Relaxed structures from a DFT study of gaseous Mo(CF3)Cl5; name: pentachloro(trifluoromethyl)molybdenum

They can include metastable forms and fragments. An ion may have rearranged or come apart. Learned potentials proposed many of the starting structures.

The neutral form of Mo(CF3)Cl5 (1 C, 5 Cl, 3 F and 1 Mo atoms, singlet), relaxed in ωB97X-D3(BJ):
10
pbc="F F F"
Mo -0.291 0.052 -0.812
F 0.092 -1.075 2.032
C 0.429 -0.042 1.285
F -0.349 1.026 1.635
F 1.689 0.248 1.546
Cl 1.227 -1.733 -0.648
Cl -1.98 -1.052 0.128
Cl -0.287 -0.714 -2.912
Cl -1.799 1.654 -1.39
Cl 1.27 1.638 -0.864

The cation of Mo(CF3)Cl5 (1 C, 5 Cl, 3 F and 1 Mo atoms, charge +1, doublet), relaxed in ωB97X-D3(BJ):
10
pbc="F F F"
Mo -0.797 0.467 -1.469
F 0.036 -1.286 2.338
C 0.933 -0.521 1.761
F 0.557 0.743 1.818
F 2.108 -0.68 2.309
Cl 1.065 -1.004 0.013
Cl -2.166 -0.287 0.036
Cl -0.157 -1.022 -2.924
Cl -2.223 1.531 -2.708
Cl 0.645 2.058 -1.174

The anion of Mo(CF3)Cl5 (1 C, 5 Cl, 3 F and 1 Mo atoms, charge -1, doublet), relaxed in ωB97X-D3(BJ):
10
pbc="F F F"
Mo -0.281 0.008 -0.827
F 0.122 -1.046 2.052
C 0.424 -0.001 1.268
F -0.307 1.065 1.746
F 1.71 0.283 1.526
Cl 1.292 -1.794 -0.652
Cl -2.046 -1.087 0.13
Cl -0.33 -0.792 -2.967
Cl -1.842 1.673 -1.301
Cl 1.259 1.69 -0.976

The neutral form of Mo(CF3)Cl4 (1 C, 4 Cl, 3 F and 1 Mo atoms, doublet), relaxed in ωB97X-D3(BJ):
9
pbc="F F F"
Mo 0.701 -0.581 -0.293
F -0.424 2.103 0.297
C -0.887 0.844 0.235
F -1.435 0.534 1.416
F -1.856 0.867 -0.694
Cl -1.1 -1.869 -0.686
Cl 1.784 0.615 1.274
Cl 1.618 -2.402 0.664
Cl 1.601 -0.111 -2.212

The cation of Mo(CF3)Cl4 (1 C, 4 Cl, 3 F and 1 Mo atoms, charge +1, triplet), relaxed in ωB97X-D3(BJ):
9
pbc="F F F"
Mo 0.902 -1.369 -0.612
F -0.08 2.295 0.258
C -0.89 1.34 0.598
F -1.668 1.67 1.579
F -1.546 0.867 -0.426
Cl -0.899 -2.444 -1.219
Cl 0.176 -0.075 1.271
Cl 2.407 -2.506 0.495
Cl 1.599 0.22 -1.946

The anion of Mo(CF3)Cl4 (1 C, 4 Cl, 3 F and 1 Mo atoms, charge -1, triplet), relaxed in ωB97X-D3(BJ):
9
pbc="F F F"
Mo -0.617 -0.725 0.083
F 1.204 1.206 -1.397
C 0.808 0.95 -0.109
F 1.981 0.773 0.579
F 0.326 2.151 0.344
Cl -2.168 -2.555 0.288
Cl 1.017 -1.999 -0.821
Cl -1.965 0.485 -1.268
Cl -0.587 -0.285 2.3
